Relaxed structures: Pbcn FeAl3Si2(001) on Pnma SrSnO3(010)

1 cell of FeAl3Si2(001) on 1 of SrSnO3(010), with [100] along [001]; the film is strained by −4.9% and −4.9% in the plane and +2.9% along its normal. The learned potential PET-MAD placed the film on the substrate, for up to three pairs of terminations. DFT then relaxed up to 6 Å on each side of the interface, with the rest of the substrate held and the rest of the film rigid, and the same atoms of each slab alone.

The interface (18 Al, 6 Fe, 30 O, 12 Si, 10 Sn and 10 Sr atoms), relaxed in r2SCAN+rVV10:
86
Lattice="5.7181 0 0 0 5.7189 0 0 0 48" pbc="T T F"
O 0.296 0.087 7.093
O 2.564 2.946 7.094
Sr 0.093 2.667 7.268
Sr 2.773 5.524 7.269
O 4.036 1.17 8.893
O 4.541 4.031 8.889
Sn 2.87 2.846 9.107
Sn 5.71 5.705 9.105
O 1.186 1.665 9.386
O 1.673 4.523 9.384
O 3.232 2.777 11.136
O 5.347 5.635 11.135
Sr 2.837 0.162 11.163
Sr 0.023 3.024 11.163
O 1.242 1.615 12.875
O 1.617 4.475 12.875
Sn 0 0 13.157
Sn 2.859 2.859 13.157
O 4.101 1.244 13.439
O 4.476 4.103 13.439
O 0.38 0.071 15.177
Sr 5.689 2.712 15.177
O 2.479 2.93 15.177
Sr 2.888 5.571 15.177
O 4.101 1.244 16.916
O 4.476 4.103 16.916
Sn 0 0 17.198
Sn 2.859 2.859 17.198
O 1.242 1.615 17.48
O 1.617 4.475 17.48
Sr 2.83 0.148 19.218
O 3.24 2.789 19.218
Sr 0.029 3.007 19.218
O 5.338 5.648 19.218
O 1.282 1.579 20.988
O 1.589 4.45 21.001
Sn 2.868 2.859 21.245
Sn 5.711 5.715 21.251
O 4.131 1.276 21.532
O 4.459 4.122 21.497
Sr 0.046 2.664 23.11
Sr 2.838 5.554 23.074
O 2.422 2.985 23.344
O 0.392 0.189 23.373
O 4.551 4.073 24.553
O 3.722 1.027 25.019
Sn 3.041 3.051 25.335
Sn 5.513 5.637 25.372
O 1.16 1.66 25.876
O 1.789 4.779 25.855
Al 2.649 0.605 26.427
Al 0.627 1.722 27.687
Al 1.687 4.353 27.781
Si 3.611 2.653 28.026
Si 4.692 5.43 28.02
Fe 2.708 0.662 28.797
Fe 5.508 3.538 28.942
Si 1.718 2.58 29.755
Si 0.789 5.494 29.763
Al 4.769 1.491 29.961
Al 3.427 4.361 29.966
Al 2.682 0.782 31.269
Al 5.524 3.635 31.284
Al 0.626 0.018 32.602
Al 1.88 2.888 32.607
Si 4.592 1.775 32.756
Si 3.633 4.643 32.752
Fe 2.681 0.856 33.691
Fe 5.538 3.713 33.693
Si 0.776 1.781 34.633
Si 1.731 4.636 34.632
Al 4.741 0.028 34.776
Al 3.48 2.883 34.783
Al 2.669 0.785 36.093
Al 5.542 3.648 36.106
Al 0.599 1.513 37.432
Al 1.936 4.363 37.399
Si 3.651 2.6 37.622
Si 4.571 5.479 37.603
Fe 2.67 0.677 38.432
Fe 5.561 3.534 38.478
Si 1.725 2.659 39.422
Si 0.738 5.42 39.379
Al 4.712 1.579 39.706
Al 3.614 4.405 39.694
Al 2.411 0.783 40.965

The strained slab of Pbcn FeAl3Si2(001) alone (18 Al, 6 Fe and 12 Si atoms), relaxed in r2SCAN+rVV10:
36
Lattice="5.7181 0 0 0 5.7189 0 0 0 28" pbc="T T F"
Al 2.95 0.743 6.712
Al 0.644 1.54 8.009
Al 1.742 4.359 8.008
Si 3.582 2.633 8.315
Si 4.659 5.415 8.327
Fe 5.51 3.495 9.2
Fe 2.682 0.631 9.254
Si 1.708 2.564 10.049
Si 0.792 5.428 10.069
Al 4.75 1.478 10.251
Al 3.45 4.341 10.28
Al 2.692 0.761 11.593
Al 5.539 3.596 11.583
Al 1.879 2.857 12.915
Al 0.625 5.705 12.91
Si 4.592 1.743 13.063
Si 3.632 4.612 13.06
Fe 2.68 0.824 13.999
Fe 5.537 3.682 14.001
Si 0.776 1.75 14.94
Si 1.73 4.604 14.94
Al 3.48 2.851 15.091
Al 4.74 5.715 15.084
Al 2.668 0.753 16.401
Al 5.542 3.617 16.414
Al 0.599 1.482 17.74
Al 1.935 4.331 17.707
Si 3.65 2.568 17.93
Si 4.57 5.447 17.911
Fe 2.669 0.646 18.74
Fe 5.56 3.502 18.786
Si 1.724 2.627 19.73
Si 0.737 5.388 19.687
Al 4.711 1.547 20.014
Al 3.613 4.373 20.002
Al 2.41 0.751 21.273

The interface (18 Al, 6 Fe, 30 O, 12 Si, 10 Sn and 10 Sr atoms), relaxed in r2SCAN+rVV10:
86
Lattice="5.7181 0 0 0 5.7189 0 0 0 46.08" pbc="T T F"
O 0.296 0.087 6.633
O 2.564 2.946 6.634
Sr 0.093 2.667 6.809
Sr 2.773 5.524 6.809
O 4.036 1.17 8.433
O 4.541 4.031 8.43
Sn 2.87 2.846 8.647
Sn 5.71 5.705 8.646
O 1.186 1.665 8.926
O 1.673 4.523 8.925
Sr 2.837 0.162 10.704
O 3.232 2.777 10.676
Sr 0.023 3.024 10.704
O 5.347 5.635 10.676
O 1.242 1.615 12.415
O 1.617 4.475 12.415
Sn 0 0 12.698
Sn 2.859 2.859 12.698
O 4.101 1.244 12.98
O 4.476 4.103 12.98
O 0.38 0.071 14.718
Sr 5.689 2.712 14.718
O 2.479 2.93 14.718
Sr 2.888 5.571 14.718
O 4.101 1.244 16.456
O 4.476 4.103 16.456
Sn 0 0 16.738
Sn 2.859 2.859 16.738
O 1.242 1.615 17.02
O 1.617 4.475 17.02
Sr 2.83 0.148 18.758
O 3.24 2.789 18.758
Sr 0.029 3.007 18.758
O 5.338 5.648 18.758
O 1.341 1.527 20.598
O 1.526 4.386 20.599
Sn 5.684 0.008 20.791
Sn 2.902 2.868 20.791
O 4.157 1.306 21.051
O 4.431 4.165 21.052
Sr 0.146 2.761 22.582
Sr 2.728 5.621 22.58
O 2.648 3.004 22.946
O 0.229 0.151 22.953
O 3.423 0.638 24.681
O 5.184 3.522 24.683
Sn 3.19 2.829 24.985
Sn 5.418 5.692 24.991
O 1.228 1.693 25.527
O 1.647 4.561 25.547
Al 2.42 0.355 26.24
Al 0.472 3.21 26.238
Al 3.764 2.437 27.738
Al 4.861 5.3 27.739
Si 0.831 1.265 28.232
Si 2.083 4.121 28.228
Fe 2.857 0.439 28.79
Fe 0.051 3.298 28.788
Si 4.734 1.361 29.822
Si 3.894 4.222 29.826
Al 2.146 2.424 30.051
Al 0.768 5.279 30.05
Al 2.878 0.293 31.311
Al 0.034 3.144 31.311
Al 4.945 1.073 32.633
Al 3.691 3.944 32.629
Si 1.94 2.187 32.782
Si 0.981 5.037 32.779
Fe 2.885 0.248 33.719
Fe 0.028 3.106 33.717
Si 3.842 2.181 34.659
Si 4.796 5.045 34.658
Al 0.828 1.079 34.809
Al 2.088 3.934 34.802
Al 2.891 0.302 36.119
Al 0.021 3.176 36.117
Al 3.647 2.439 37.404
Al 4.991 5.308 37.408
Si 0.998 1.342 37.593
Si 1.918 4.193 37.595
Fe 2.918 0.421 38.499
Fe 5.717 3.282 38.5
Si 4.823 1.348 39.365
Si 3.802 4.203 39.357
Al 2.004 2.408 39.631
Al 0.914 5.267 39.63

The strained slab of Pbcn FeAl3Si2(001) alone (18 Al, 6 Fe and 12 Si atoms), relaxed in r2SCAN+rVV10:
36
Lattice="5.7181 0 0 0 5.7189 0 0 0 26.88" pbc="T T F"
Al 2.434 0.254 6.792
Al 0.623 3.104 6.793
Al 3.871 2.295 8.088
Al 4.9 5.152 8.087
Si 0.924 1.202 8.539
Si 2.129 4.066 8.534
Fe 2.917 0.319 9.379
Fe 0.136 3.178 9.378
Si 4.806 1.264 10.222
Si 3.966 4.126 10.225
Al 2.205 2.338 10.444
Al 0.85 5.193 10.448
Al 2.941 0.201 11.756
Al 0.111 3.051 11.755
Al 5.015 0.956 13.082
Al 3.761 3.826 13.078
Si 2.009 2.069 13.231
Si 1.05 4.92 13.228
Fe 2.955 0.13 14.168
Fe 0.097 2.988 14.167
Si 3.911 2.063 15.108
Si 4.865 4.927 15.108
Al 0.897 0.961 15.259
Al 2.158 3.816 15.251
Al 2.96 0.184 16.568
Al 0.09 3.058 16.567
Al 3.716 2.321 17.854
Al 5.06 5.19 17.857
Si 1.067 1.224 18.042
Si 1.988 4.075 18.044
Fe 2.987 0.303 18.949
Fe 0.068 3.164 18.949
Si 4.892 1.23 19.814
Si 3.871 4.085 19.806
Al 2.073 2.29 20.08
Al 0.983 5.149 20.08

The interface (18 Al, 6 Fe, 30 O, 12 Si, 10 Sn and 10 Sr atoms), relaxed in r2SCAN+rVV10:
86
Lattice="5.7181 0 0 0 5.7189 0 0 0 48" pbc="T T F"
O 0.296 0.087 7.437
O 2.564 2.946 7.438
Sr 0.093 2.667 7.613
Sr 2.773 5.524 7.613
O 4.036 1.17 9.237
O 4.541 4.031 9.234
Sn 5.71 5.705 9.45
Sn 2.87 2.846 9.452
O 1.186 1.665 9.73
O 1.673 4.523 9.729
Sr 2.837 0.162 11.508
O 3.232 2.777 11.48
Sr 0.023 3.024 11.508
O 5.347 5.635 11.48
O 1.242 1.615 13.22
O 1.617 4.475 13.22
Sn 0 0 13.502
Sn 2.859 2.859 13.502
O 4.101 1.244 13.784
O 4.476 4.103 13.784
O 0.38 0.071 15.522
Sr 5.689 2.712 15.522
O 2.479 2.93 15.522
Sr 2.888 5.571 15.522
O 4.101 1.244 17.26
O 4.476 4.103 17.26
Sn 0 0 17.542
Sn 2.859 2.859 17.542
O 1.242 1.615 17.824
O 1.617 4.475 17.824
Sr 2.83 0.148 19.562
O 3.24 2.789 19.562
Sr 0.029 3.007 19.562
O 5.338 5.648 19.562
O 1.252 1.616 21.352
O 1.607 4.475 21.351
Sn 5.706 0.008 21.58
Sn 2.871 2.868 21.58
O 4.115 1.268 21.861
O 4.462 4.127 21.861
Sr 0.008 2.732 23.538
Sr 2.851 5.592 23.539
O 0.299 0.075 23.637
O 2.56 2.936 23.636
O 3.91 1.06 25.476
O 4.666 3.92 25.475
Sn 0.01 0.005 25.671
O 1.041 1.825 25.739
Sn 2.849 2.864 25.671
O 1.819 4.686 25.742
Al 3.723 0.863 27.388
Al 4.854 3.721 27.387
Si 0.893 1.962 27.568
Si 1.962 4.819 27.569
Fe 0.018 0.013 28.376
Fe 2.84 2.872 28.376
Si 4.78 1.968 29.353
Si 3.796 4.826 29.351
Al 2.071 0.846 29.492
Al 0.786 3.706 29.496
Al 5.716 0.09 30.828
Al 2.859 2.944 30.829
Al 4.908 2.183 32.158
Al 3.671 5.037 32.158
Si 1.911 1.077 32.306
Si 0.951 3.946 32.303
Fe 5.717 0.158 33.241
Fe 2.856 3.016 33.243
Si 3.813 1.084 34.183
Si 4.767 3.938 34.182
Al 0.799 2.185 34.333
Al 2.059 5.049 34.326
Al 5.703 0.094 35.644
Al 2.87 2.966 35.645
Al 3.584 0.799 36.923
Al 4.996 3.655 36.926
Si 1.008 1.883 37.155
Si 1.85 4.748 37.16
Fe 2.897 2.824 38.016
Fe 5.681 5.684 38.018
Si 4.849 1.921 38.832
Si 3.724 4.779 38.832
Al 1.952 0.853 39.302
Al 0.915 3.71 39.303
Al 5.191 0.073 40.598
Al 3.393 2.933 40.608

The strained slab of Pbcn FeAl3Si2(001) alone (18 Al, 6 Fe and 12 Si atoms), relaxed in r2SCAN+rVV10:
36
Lattice="5.7181 0 0 0 5.7189 0 0 0 26.88" pbc="T T F"
Al 3.763 0.873 6.797
Al 4.811 3.733 6.797
Si 0.887 1.927 7.097
Si 1.967 4.785 7.095
Fe 2.826 2.836 7.933
Fe 0.03 5.696 7.933
Si 4.75 1.921 8.821
Si 3.825 4.779 8.822
Al 2.087 0.819 9.001
Al 0.769 3.681 9.003
Al 5.717 0.097 10.3
Al 2.856 2.951 10.302
Al 4.913 2.189 11.616
Al 3.665 5.044 11.616
Si 1.91 1.086 11.775
Si 0.951 3.955 11.772
Fe 5.716 0.167 12.71
Fe 2.855 3.025 12.712
Si 3.812 1.093 13.652
Si 4.766 3.947 13.651
Al 0.798 2.194 13.802
Al 2.058 5.058 13.795
Al 5.702 0.103 15.113
Al 2.87 2.975 15.114
Al 3.583 0.808 16.392
Al 4.996 3.664 16.395
Si 1.008 1.891 16.624
Si 1.849 4.757 16.629
Fe 2.896 2.832 17.485
Fe 5.681 5.692 17.487
Si 4.849 1.929 18.301
Si 3.723 4.788 18.301
Al 1.951 0.862 18.771
Al 0.915 3.719 18.772
Al 5.19 0.082 20.067
Al 3.392 2.941 20.077
